Relaxed structures: Mo(110) on Al-ended LiAlO2(101) (γ-LiAlO2 structure)

The metal film is strained to fit the substrate, and the learned potential PET-MAD placed it. DFT then relaxed the substrate's upper half and the film's two nearest planes, with the rest of the film rigid.

The interface (12 Al, 12 Li, 24 Mo and 24 O atoms), relaxed in r2SCAN+rVV10:
72
Lattice="0 -5.1427 0 8.0807 0 0 0 0 31.1057" pbc="T T F"
Li 1.503 -2.562 5.5
O 0.414 -3.87 6.081
Li 0.271 -0.589 6.254
O 2.056 -1.148 6.477
Li 2.047 -4.483 6.793
Li 5.678 -0.898 7.146
O 5.776 -4.098 7.212
Al 7.399 -3.447 7.369
O 7.33 -1.665 7.586
O 3.009 -3.438 7.983
Al 2.741 -1.69 7.975
Al 4.511 -4.228 8.41
O 4.24 -0.852 8.418
O 8.052 -4.273 8.824
Al 8.032 -0.891 9.026
O 1.565 -1.52 9.306
Li 1.597 -3.51 9.478
O 5.033 -3.651 9.987
Li 5.18 -1.602 9.969
Li 6.842 -4.16 10.406
O 6.989 -1.081 10.438
Li 2.348 -0.959 10.96
O 2.381 -4.075 11.124
Al 4.003 -3.472 11.402
O 3.99 -1.718 11.618
O 7.758 -3.428 11.994
Al 7.547 -1.677 11.995
Al 1.169 -4.249 12.399
O 0.957 -0.858 12.429
O 4.734 -4.284 12.762
Al 4.713 -0.884 12.974
O 6.332 -1.488 13.276
Li 6.312 -3.5 13.55
Li 1.935 -1.622 13.873
O 1.788 -3.677 13.953
Li 3.595 -4.162 14.384
O 3.689 -0.998 14.414
Li 7.148 -0.947 14.899
O 7.286 -4.187 15.195
Al 0.788 -3.483 15.382
O 0.682 -1.725 15.446
O 4.757 -3.293 15.597
Al 4.264 -1.676 15.914
Al 6.014 -4.147 16.428
O 5.556 -0.719 16.632
O 1.5 -4.293 16.829
Al 1.31 -0.946 16.86
O 2.915 -1.723 17.054
Mo 0.213 -4.482 18.837
Mo 2.753 -3.623 18.764
Mo 5.611 -0.28 18.829
Mo 5.626 -2.907 19.011
Mo 0.08 -1.883 19.05
Mo 2.986 -1.035 19.048
Mo 4.229 -4.494 21.132
Mo 6.89 -3.67 21.126
Mo 1.547 -2.791 21.101
Mo 4.209 -1.926 21.132
Mo 6.913 -1.071 21.135
Mo 1.525 -0.195 21.127
Mo 0.183 -4.501 23.367
Mo 2.877 -3.644 23.367
Mo 5.57 -2.787 23.367
Mo 0.183 -1.93 23.367
Mo 2.877 -1.073 23.367
Mo 5.57 -0.216 23.367
Mo 4.223 -4.501 25.59
Mo 6.917 -3.644 25.59
Mo 1.53 -2.787 25.59
Mo 4.223 -1.93 25.59
Mo 6.917 -1.073 25.59
Mo 1.53 -0.216 25.59

The substrate's slab alone (12 Al, 12 Li and 24 O atoms), relaxed in r2SCAN+rVV10:
48
Lattice="0 -5.1427 0 8.0807 0 0 0 0 31.1057" pbc="T T F"
Li 1.503 -2.562 5.5
O 0.414 -3.87 6.081
Li 0.271 -0.589 6.254
O 2.056 -1.148 6.477
Li 2.047 -4.483 6.793
Li 5.678 -0.898 7.146
O 5.776 -4.098 7.212
Al 7.399 -3.447 7.369
O 7.33 -1.665 7.586
O 3.009 -3.438 7.983
Al 2.741 -1.69 7.975
Al 4.511 -4.228 8.41
O 4.24 -0.852 8.418
O 8.052 -4.273 8.824
Al 8.032 -0.891 9.026
O 1.565 -1.52 9.306
Li 1.597 -3.51 9.478
O 5.033 -3.651 9.987
Li 5.18 -1.602 9.969
Li 6.842 -4.16 10.406
O 6.989 -1.081 10.438
Li 2.348 -0.959 10.96
O 2.381 -4.075 11.124
Al 4.003 -3.472 11.402
O 3.991 -1.72 11.627
O 7.775 -3.423 11.933
Al 7.569 -1.668 11.978
Al 1.169 -4.248 12.403
O 0.973 -0.861 12.438
O 4.701 -4.293 12.793
Al 4.706 -0.908 13.012
O 6.343 -1.496 13.232
Li 6.367 -3.508 13.309
Li 1.957 -1.657 13.903
O 1.731 -3.663 13.964
Li 3.5 -4.17 14.427
O 3.713 -1.075 14.465
Li 7.185 -1.114 14.921
O 7.159 -3.969 14.964
Al 0.703 -3.451 15.399
O 0.773 -1.702 15.573
O 4.498 -3.417 15.889
Al 5.863 -4.377 15.995
Al 4.282 -1.693 16.063
O 5.837 -0.895 16.301
Al 1.64 -0.75 16.729
O 1.089 -4.31 16.828
O 3.117 -1.309 17.257

The substrate's slab alone (12 Al, 12 Li and 24 O atoms), relaxed in r2SCAN+rVV10:
48
Lattice="0 -5.1427 0 8.0807 0 0 0 0 31.1057" pbc="T T F"
Li 1.503 -2.562 5.5
O 0.414 -3.87 6.081
Li 0.271 -0.589 6.254
O 2.056 -1.148 6.477
Li 2.047 -4.483 6.793
Li 5.678 -0.898 7.146
O 5.776 -4.098 7.212
Al 7.399 -3.447 7.369
O 7.33 -1.665 7.586
O 3.009 -3.438 7.983
Al 2.741 -1.69 7.975
Al 4.511 -4.228 8.41
O 4.24 -0.852 8.418
O 8.052 -4.273 8.824
Al 8.032 -0.891 9.026
O 1.565 -1.52 9.306
Li 1.597 -3.51 9.478
O 5.033 -3.651 9.987
Li 5.18 -1.602 9.969
Li 6.842 -4.16 10.406
O 6.989 -1.081 10.438
Li 2.348 -0.959 10.96
O 2.381 -4.075 11.124
Al 4.003 -3.472 11.402
O 3.99 -1.72 11.621
O 7.775 -3.423 11.936
Al 7.569 -1.664 11.98
Al 1.17 -4.252 12.404
O 0.979 -0.864 12.426
O 4.696 -4.294 12.797
Al 4.698 -0.911 13.009
O 6.336 -1.492 13.225
Li 6.371 -3.526 13.283
Li 1.936 -1.641 13.913
O 1.721 -3.681 13.975
Li 3.493 -4.178 14.426
O 3.705 -1.086 14.46
O 7.117 -3.696 15.026
Li 7.044 -1.596 15.017
Al 0.731 -3.441 15.425
O 0.801 -1.691 15.581
O 4.474 -3.432 15.897
Al 5.866 -4.376 15.96
Al 4.266 -1.702 16.061
O 5.831 -0.893 16.265
Al 1.644 -0.741 16.745
O 1.067 -4.312 16.853
O 3.125 -1.293 17.268

The strained film alone (24 Mo atoms), relaxed in r2SCAN+rVV10:
24
Lattice="0 -5.1427 0 8.0807 0 0 0 0 31.1057" pbc="T T F"
Mo 6.578 -4.304 19.078
Mo 1.191 -3.447 19.078
Mo 3.885 -2.59 19.078
Mo 6.578 -1.733 19.078
Mo 1.191 -0.875 19.078
Mo 3.885 -0.018 19.078
Mo 2.537 -4.302 21.228
Mo 5.23 -3.445 21.228
Mo 7.924 -2.588 21.228
Mo 2.537 -1.731 21.228
Mo 5.23 -0.874 21.228
Mo 7.924 -0.017 21.228
Mo 6.576 -4.306 23.473
Mo 1.189 -3.449 23.473
Mo 3.883 -2.592 23.473
Mo 6.576 -1.735 23.473
Mo 1.189 -0.878 23.473
Mo 3.883 -0.02 23.473
Mo 2.536 -4.306 25.695
Mo 5.23 -3.449 25.695
Mo 7.923 -2.592 25.695
Mo 2.536 -1.735 25.695
Mo 5.23 -0.878 25.695
Mo 7.923 -0.02 25.695
